Relaxed structures from a DFT study of SiCl2N(C(CH3)(NCH(CH3)2))(CH(CH3)2) adsorbed on Co/Si-terminated CoSi2(110)

They can include metastable forms and reference structures, such as a clean host or a free molecule. Learned potentials proposed many of the starting structures, and made any amorphous part.

A slab (C8Cl2Co40H17N2Si81), relaxed in rev-vdW-DF2 with the first 72 atoms held:
150
Lattice="13.1029 0 0 -4.3676 12.3535 0 0 0 27.5" pbc="T T F"
Co 0 0 6
Co 6.551 0 6
Si 2.184 0.772 6
Si 8.735 0.772 6
Si 0 2.316 6
Si 6.551 2.316 6
Co 2.184 3.088 6
Co 8.735 3.088 6
Si 4.368 3.861 6
Si 10.919 3.861 6
Si 2.184 5.405 6
Si 8.735 5.405 6
Co -2.184 6.177 6
Co 4.368 6.177 6
Si 0 6.949 6
Si 6.551 6.949 6
Si -2.184 8.493 6
Si 4.368 8.493 6
Co 0 9.265 6
Co 6.552 9.265 6
Si 2.184 10.037 6
Si 8.735 10.037 6
Si 0 11.581 6
Si 6.551 11.581 6
Co 3.276 0 7.891
Co 9.827 0 7.891
Si 5.46 0.772 7.891
Si 12.011 0.772 7.891
Si 3.276 2.316 7.891
Si 9.827 2.316 7.891
Co -1.092 3.088 7.891
Co 5.459 3.088 7.891
Si 1.092 3.861 7.891
Si 7.643 3.861 7.891
Si -1.092 5.405 7.891
Si 5.46 5.405 7.891
Co 1.092 6.177 7.891
Co 7.643 6.177 7.891
Si 3.276 6.949 7.891
Si 9.827 6.949 7.891
Si 1.092 8.493 7.891
Si 7.643 8.493 7.891
Co -3.276 9.265 7.891
Co 3.276 9.265 7.891
Si -1.092 10.037 7.891
Si 5.46 10.037 7.891
Si -3.276 11.581 7.891
Si 3.276 11.581 7.891
Co 0 0 9.783
Co 6.551 0 9.783
Si 2.184 0.772 9.783
Si 8.735 0.772 9.783
Si 0 2.316 9.783
Si 6.551 2.316 9.783
Co 2.184 3.088 9.783
Co 8.735 3.088 9.783
Si 4.368 3.861 9.783
Si 10.919 3.861 9.783
Si 2.184 5.405 9.783
Si 8.735 5.405 9.783
Co -2.184 6.177 9.783
Co 4.368 6.177 9.783
Si 0 6.949 9.783
Si 6.551 6.949 9.783
Si -2.184 8.493 9.783
Si 4.368 8.493 9.783
Co 0 9.265 9.783
Co 6.552 9.265 9.783
Si 2.184 10.037 9.783
Si 8.735 10.037 9.783
Si 0 11.581 9.783
Si 6.551 11.581 9.783
Co 12.011 3.083 11.603
Co 1.096 6.194 11.603
Co 7.637 6.184 11.649
Co 3.266 9.278 11.606
Co 5.449 12.342 11.614
Si 5.483 0.746 11.722
Si 11.996 0.767 11.683
Si 3.255 2.332 11.694
Si 9.829 2.311 11.686
Co 5.457 3.09 11.714
Si 1.077 3.884 11.667
Si 7.678 3.881 11.672
Si -1.097 5.404 11.685
Si 5.449 5.442 11.7
Si 9.828 6.919 11.68
Si 3.278 6.965 11.701
Si 1.078 8.511 11.696
Si 7.612 8.5 11.708
Co 9.821 9.259 11.694
Si -1.095 10.016 11.672
Si 5.457 10.024 11.704
Si -3.296 11.585 11.7
Si 3.253 11.603 11.728
Co -1.055 12.338 11.835
Si 2.008 0.876 13.446
Si 6.703 2.284 13.386
Si 4.244 3.988 13.436
Co 2.118 3.157 13.531
Si 10.986 3.822 13.544
Si 8.722 5.409 13.549
Si 0.036 6.91 13.535
Si -2.128 8.42 13.477
Si 2.233 9.986 13.539
Si 8.655 10.061 13.503
Co 13.026 0.003 13.56
Si 8.82 0.734 13.561
Si -0.086 2.362 13.588
Co 8.779 3.095 13.554
Si 2.113 5.496 13.597
Co 10.918 6.148 13.552
Co 4.358 6.248 13.579
Si 6.571 6.934 13.551
Si 4.274 8.578 13.585
Co -0.01 9.264 13.621
Co 6.505 9.252 13.592
Si 6.462 11.59 13.575
Co 6.589 0.025 13.68
Si 0.07 11.484 13.657
H 4.177 1.689 14.826
N 0.784 12.271 15.252
C 4.533 1.218 15.76
Si -0.321 9.361 15.774
H 6.391 2.414 15.944
H 2.568 0.333 16.131
H 7.433 0.587 16.175
C 1.462 11.523 16.244
C 5.435 2.236 16.457
H 4.891 3.194 16.457
H 2.63 8.151 16.536
C 3.324 0.94 16.644
Cl -2.062 10.113 16.703
N 1.012 10.356 16.692
Cl -0.285 7.47 16.764
C 2.697 12.152 16.834
H 2.858 1.898 16.922
H 3.494 11.408 16.939
H 3.74 9.446 17.033
C 2.9 8.821 17.365
H 5.635 1.973 17.505
H 3.613 0.415 17.568
H 6.867 0.227 17.826
C 1.687 9.629 17.83
H 0.925 8.898 18.118
H 3.252 8.2 18.202
C 1.93 10.449 19.102
H 2.891 10.973 19.124
H 1.119 11.172 19.275
H 1.925 9.746 19.948

A slab (C8Cl2Co40H17N2Si81), relaxed in rev-vdW-DF2 with the first 72 atoms held:
150
Lattice="13.1029 0 0 -4.3676 12.3535 0 0 0 27.5" pbc="T T F"
Co 0 0 6
Co 6.551 0 6
Si 2.184 0.772 6
Si 8.735 0.772 6
Si 0 2.316 6
Si 6.551 2.316 6
Co 2.184 3.088 6
Co 8.735 3.088 6
Si 4.368 3.861 6
Si 10.919 3.861 6
Si 2.184 5.405 6
Si 8.735 5.405 6
Co -2.184 6.177 6
Co 4.368 6.177 6
Si 0 6.949 6
Si 6.551 6.949 6
Si -2.184 8.493 6
Si 4.368 8.493 6
Co 0 9.265 6
Co 6.552 9.265 6
Si 2.184 10.037 6
Si 8.735 10.037 6
Si 0 11.581 6
Si 6.551 11.581 6
Co 3.276 0 7.891
Co 9.827 0 7.891
Si 5.46 0.772 7.891
Si 12.011 0.772 7.891
Si 3.276 2.316 7.891
Si 9.827 2.316 7.891
Co -1.092 3.088 7.891
Co 5.459 3.088 7.891
Si 1.092 3.861 7.891
Si 7.643 3.861 7.891
Si -1.092 5.405 7.891
Si 5.46 5.405 7.891
Co 1.092 6.177 7.891
Co 7.643 6.177 7.891
Si 3.276 6.949 7.891
Si 9.827 6.949 7.891
Si 1.092 8.493 7.891
Si 7.643 8.493 7.891
Co -3.276 9.265 7.891
Co 3.276 9.265 7.891
Si -1.092 10.037 7.891
Si 5.46 10.037 7.891
Si -3.276 11.581 7.891
Si 3.276 11.581 7.891
Co 0 0 9.783
Co 6.551 0 9.783
Si 2.184 0.772 9.783
Si 8.735 0.772 9.783
Si 0 2.316 9.783
Si 6.551 2.316 9.783
Co 2.184 3.088 9.783
Co 8.735 3.088 9.783
Si 4.368 3.861 9.783
Si 10.919 3.861 9.783
Si 2.184 5.405 9.783
Si 8.735 5.405 9.783
Co -2.184 6.177 9.783
Co 4.368 6.177 9.783
Si 0 6.949 9.783
Si 6.551 6.949 9.783
Si -2.184 8.493 9.783
Si 4.368 8.493 9.783
Co 0 9.265 9.783
Co 6.552 9.265 9.783
Si 2.184 10.037 9.783
Si 8.735 10.037 9.783
Si 0 11.581 9.783
Si 6.551 11.581 9.783
Co 5.467 3.086 11.648
Co 12.003 3.074 11.613
Co 1.087 6.176 11.603
Co 3.291 9.276 11.602
Co 5.475 12.348 11.606
Si 5.498 0.775 11.701
Si 12.038 0.758 11.728
Si 9.815 2.309 11.704
Si 3.283 2.356 11.672
Si 7.66 3.833 11.707
Si 1.086 3.861 11.686
Si -1.091 5.389 11.682
Si 5.43 5.396 11.68
Co 7.64 6.17 11.696
Si 3.277 6.946 11.686
Si 9.839 6.932 11.701
Si 1.119 8.488 11.669
Si 7.625 8.485 11.673
Si -1.07 10.023 11.695
Si 5.481 10.029 11.697
Si -3.308 11.595 11.721
Si 3.289 11.59 11.702
Co -1.09 12.352 11.712
Co 9.802 9.294 11.834
Si 2.102 0.903 13.385
Si -2.027 8.365 13.45
Si 0.16 11.511 13.44
Si 4.375 3.852 13.55
Si 8.789 5.334 13.5
Si 2.125 5.455 13.544
Si 6.462 6.98 13.472
Si 4.318 8.52 13.539
Co 0.087 9.229 13.534
Si 6.487 11.608 13.538
Co 6.62 0.018 13.58
Si 8.847 0.71 13.585
Si 6.528 2.333 13.552
Si -0.064 2.383 13.56
Co 8.737 3.039 13.592
Co 2.175 3.131 13.554
Si 10.957 3.779 13.576
Co -2.153 6.106 13.558
Co 4.34 6.168 13.552
Si 0.072 6.886 13.588
Co 6.555 9.256 13.625
Si 2.294 10.003 13.598
Co 0.009 0.043 13.678
Si 8.623 10.069 13.656
H -1.981 10.72 14.842
N 9.117 11.003 15.255
Si 6.772 8.958 15.776
C -2.554 10.883 15.772
H 2.298 0.686 15.947
H -2.666 8.731 16.139
H 0.283 1.002 16.202
C 8.171 11.384 16.233
H -0.849 11.903 16.527
C -1.934 12.087 16.48
Cl 8.131 7.594 16.646
H 5.046 12.245 16.604
H 11.709 0.957 16.738
Cl 5.027 8.213 16.743
C -2.386 9.656 16.657
N 7.23 10.559 16.695
C 12.672 0.429 16.796
H -1.328 9.571 16.951
H 4.378 10.656 17.034
C 4.987 11.489 17.402
H -2.294 12.2 17.512
H -2.995 9.732 17.572
H -0.1 0.426 17.848
C 6.387 11.06 17.843
H 6.881 11.966 18.201
H 4.471 11.941 18.262
H 5.947 9.141 18.848
C 6.451 10.095 19.029
H 7.497 9.891 19.298
H 5.967 10.582 19.888

A slab (C8Cl2Co40H17N2Si81), relaxed in rev-vdW-DF2 with the first 72 atoms held:
150
Lattice="13.1029 0 0 -4.3676 12.3535 0 0 0 27.5" pbc="T T F"
Co 0 0 6
Co 6.551 0 6
Si 2.184 0.772 6
Si 8.735 0.772 6
Si 0 2.316 6
Si 6.551 2.316 6
Co 2.184 3.088 6
Co 8.735 3.088 6
Si 4.368 3.861 6
Si 10.919 3.861 6
Si 2.184 5.405 6
Si 8.735 5.405 6
Co -2.184 6.177 6
Co 4.368 6.177 6
Si 0 6.949 6
Si 6.551 6.949 6
Si -2.184 8.493 6
Si 4.368 8.493 6
Co 0 9.265 6
Co 6.552 9.265 6
Si 2.184 10.037 6
Si 8.735 10.037 6
Si 0 11.581 6
Si 6.551 11.581 6
Co 3.276 0 7.891
Co 9.827 0 7.891
Si 5.46 0.772 7.891
Si 12.011 0.772 7.891
Si 3.276 2.316 7.891
Si 9.827 2.316 7.891
Co -1.092 3.088 7.891
Co 5.459 3.088 7.891
Si 1.092 3.861 7.891
Si 7.643 3.861 7.891
Si -1.092 5.405 7.891
Si 5.46 5.405 7.891
Co 1.092 6.177 7.891
Co 7.643 6.177 7.891
Si 3.276 6.949 7.891
Si 9.827 6.949 7.891
Si 1.092 8.493 7.891
Si 7.643 8.493 7.891
Co -3.276 9.265 7.891
Co 3.276 9.265 7.891
Si -1.092 10.037 7.891
Si 5.46 10.037 7.891
Si -3.276 11.581 7.891
Si 3.276 11.581 7.891
Co 0 0 9.783
Co 6.551 0 9.783
Si 2.184 0.772 9.783
Si 8.735 0.772 9.783
Si 0 2.316 9.783
Si 6.551 2.316 9.783
Co 2.184 3.088 9.783
Co 8.735 3.088 9.783
Si 4.368 3.861 9.783
Si 10.919 3.861 9.783
Si 2.184 5.405 9.783
Si 8.735 5.405 9.783
Co -2.184 6.177 9.783
Co 4.368 6.177 9.783
Si 0 6.949 9.783
Si 6.551 6.949 9.783
Si -2.184 8.493 9.783
Si 4.368 8.493 9.783
Co 0 9.265 9.783
Co 6.552 9.265 9.783
Si 2.184 10.037 9.783
Si 8.735 10.037 9.783
Si 0 11.581 9.783
Si 6.551 11.581 9.783
Co -1.08 3.068 11.649
Co 5.456 3.087 11.615
Co 7.648 6.185 11.613
Co -3.278 9.273 11.61
Co -1.124 12.345 11.606
Co 9.852 0.01 11.748
Si 5.431 0.773 11.671
Si 3.264 2.331 11.686
Si 9.822 2.354 11.699
Si 1.1 3.849 11.698
Si 7.642 3.873 11.689
Si -1.113 5.402 11.703
Si 5.463 5.409 11.687
Co 1.081 6.176 11.658
Si 3.27 6.916 11.677
Si 9.839 6.949 11.71
Si 1.062 8.493 11.7
Si 7.633 8.496 11.687
Co 3.278 9.265 11.745
Si -1.097 10.031 11.698
Si 5.471 10.04 11.667
Si 3.263 11.599 11.693
Si 12.075 0.76 11.751
Si -3.328 11.595 11.768
Si 8.603 0.875 13.443
Si 4.496 8.394 13.439
Co 6.49 0.047 13.543
Si 2.245 0.786 13.483
Si 4.382 3.816 13.542
Si 10.937 3.87 13.531
Si 2.192 5.394 13.538
Co 4.379 6.146 13.546
Si -0.013 6.953 13.534
Si 2.05 10.124 13.459
Si 6.631 11.564 13.531
Si -0.032 2.324 13.579
Si 6.496 2.391 13.581
Co 2.165 3.075 13.571
Co 8.722 3.155 13.559
Si 8.669 5.482 13.578
Co 10.905 6.179 13.585
Si 6.608 6.922 13.584
Si -2.265 8.519 13.585
Co -0.053 9.264 13.574
Co 6.565 9.305 13.606
Si 8.787 9.943 13.557
Si -0.077 11.621 13.577
Co 8.742 12.305 13.809
H -2.316 11.895 15.468
H 10.601 1.849 15.605
Si 6.078 9.864 15.683
N 8.774 11.95 15.831
H 8.913 0.023 16.007
N 6.452 11.615 16.145
Cl 4.02 9.665 16.247
C -2.925 11.907 16.383
H 1.563 1.718 16.517
C 10.197 1.626 16.602
H -3.034 9.739 16.611
C 7.768 11.803 16.647
C 9.753 0.171 16.709
H 9.335 2.288 16.774
H -1.45 10.461 16.958
C 1.832 0.834 17.116
C -2.536 10.598 17.084
H 2.925 0.845 17.25
Cl 7.02 8.707 17.184
H 10.966 1.885 17.346
H 1.368 0.932 18.106
C 7.886 11.822 18.15
C 4.845 12.219 18.117
H 8.189 0.266 18.181
H -2.744 10.568 18.162
H 4.79 11.145 18.329
H 11.965 0.463 18.521
H 8.896 11.623 18.499
H 7.208 11.084 18.591
H 9.803 0.353 18.904

A slab (C8Cl2Co40H17N2Si81), relaxed in rev-vdW-DF2 with the first 72 atoms held:
150
Lattice="13.1029 0 0 -4.3676 12.3535 0 0 0 27.5" pbc="T T F"
Co 0 0 6
Co 6.551 0 6
Si 2.184 0.772 6
Si 8.735 0.772 6
Si 0 2.316 6
Si 6.551 2.316 6
Co 2.184 3.088 6
Co 8.735 3.088 6
Si 4.368 3.861 6
Si 10.919 3.861 6
Si 2.184 5.405 6
Si 8.735 5.405 6
Co -2.184 6.177 6
Co 4.368 6.177 6
Si 0 6.949 6
Si 6.551 6.949 6
Si -2.184 8.493 6
Si 4.368 8.493 6
Co 0 9.265 6
Co 6.552 9.265 6
Si 2.184 10.037 6
Si 8.735 10.037 6
Si 0 11.581 6
Si 6.551 11.581 6
Co 3.276 0 7.891
Co 9.827 0 7.891
Si 5.46 0.772 7.891
Si 12.011 0.772 7.891
Si 3.276 2.316 7.891
Si 9.827 2.316 7.891
Co -1.092 3.088 7.891
Co 5.459 3.088 7.891
Si 1.092 3.861 7.891
Si 7.643 3.861 7.891
Si -1.092 5.405 7.891
Si 5.46 5.405 7.891
Co 1.092 6.177 7.891
Co 7.643 6.177 7.891
Si 3.276 6.949 7.891
Si 9.827 6.949 7.891
Si 1.092 8.493 7.891
Si 7.643 8.493 7.891
Co -3.276 9.265 7.891
Co 3.276 9.265 7.891
Si -1.092 10.037 7.891
Si 5.46 10.037 7.891
Si -3.276 11.581 7.891
Si 3.276 11.581 7.891
Co 0 0 9.783
Co 6.551 0 9.783
Si 2.184 0.772 9.783
Si 8.735 0.772 9.783
Si 0 2.316 9.783
Si 6.551 2.316 9.783
Co 2.184 3.088 9.783
Co 8.735 3.088 9.783
Si 4.368 3.861 9.783
Si 10.919 3.861 9.783
Si 2.184 5.405 9.783
Si 8.735 5.405 9.783
Co -2.184 6.177 9.783
Co 4.368 6.177 9.783
Si 0 6.949 9.783
Si 6.551 6.949 9.783
Si -2.184 8.493 9.783
Si 4.368 8.493 9.783
Co 0 9.265 9.783
Co 6.552 9.265 9.783
Si 2.184 10.037 9.783
Si 8.735 10.037 9.783
Si 0 11.581 9.783
Si 6.551 11.581 9.783
Co -1.091 3.083 11.604
Co 1.096 6.194 11.605
Co 7.635 6.184 11.648
Co 3.266 9.279 11.609
Co 5.452 12.343 11.611
Si 5.486 0.752 11.718
Si 11.998 0.767 11.684
Si 3.259 2.333 11.694
Si 9.828 2.314 11.688
Co 5.458 3.092 11.704
Si 1.079 3.881 11.669
Si 7.678 3.88 11.673
Si -1.099 5.402 11.682
Si 5.446 5.441 11.702
Si 9.827 6.92 11.679
Si 3.281 6.967 11.703
Si 1.078 8.512 11.698
Si 7.61 8.501 11.71
Co 9.819 9.258 11.693
Si -1.096 10.012 11.675
Si 5.456 10.024 11.706
Si -3.296 11.583 11.7
Si 3.255 11.604 11.726
Co -1.052 12.336 11.834
Si 2.009 0.874 13.44
Si 6.689 2.304 13.403
Si 8.818 0.744 13.548
Co 2.124 3.152 13.533
Si 10.986 3.822 13.543
Si 4.259 3.978 13.451
Si 8.717 5.415 13.549
Si 0.024 6.906 13.526
Si -2.133 8.423 13.485
Si 2.234 9.985 13.544
Si 8.657 10.06 13.507
Co 13.028 0.002 13.559
Si -0.082 2.361 13.587
Co 8.776 3.102 13.559
Si 2.122 5.486 13.585
Co 10.914 6.146 13.55
Co 4.359 6.245 13.582
Si 6.572 6.935 13.551
Si 4.269 8.578 13.6
Co -0.01 9.257 13.627
Co 6.503 9.254 13.593
Si 0.078 11.471 13.645
Si 6.46 11.593 13.576
Co 6.59 0.042 13.671
H 4.164 1.669 14.859
N 0.821 12.26 15.217
C 4.507 1.154 15.774
Si -0.238 9.308 15.797
H 6.296 2.422 16.02
H 2.6 0.116 16.06
H 7.413 0.647 16.204
C 1.49 11.52 16.224
H 3.594 11.358 16.528
C 3.285 0.781 16.604
C 5.375 2.14 16.55
H 4.784 3.061 16.676
Cl 0.11 7.41 16.722
N 0.973 10.411 16.742
C 2.793 12.08 16.734
Cl -2.026 9.822 16.807
H 2.731 1.698 16.859
H 3.071 8.752 17.096
H 3.569 0.279 17.541
H 5.635 1.773 17.554
H 2.781 12.273 17.814
C 2.876 9.279 18.042
C 1.461 9.864 18.063
H 0.791 9.014 18.226
H 3.661 10.028 18.199
H 2.955 8.541 18.854
C 1.171 10.81 19.231
H 0.127 11.152 19.198
H 1.829 11.687 19.289
H 1.308 10.242 20.163
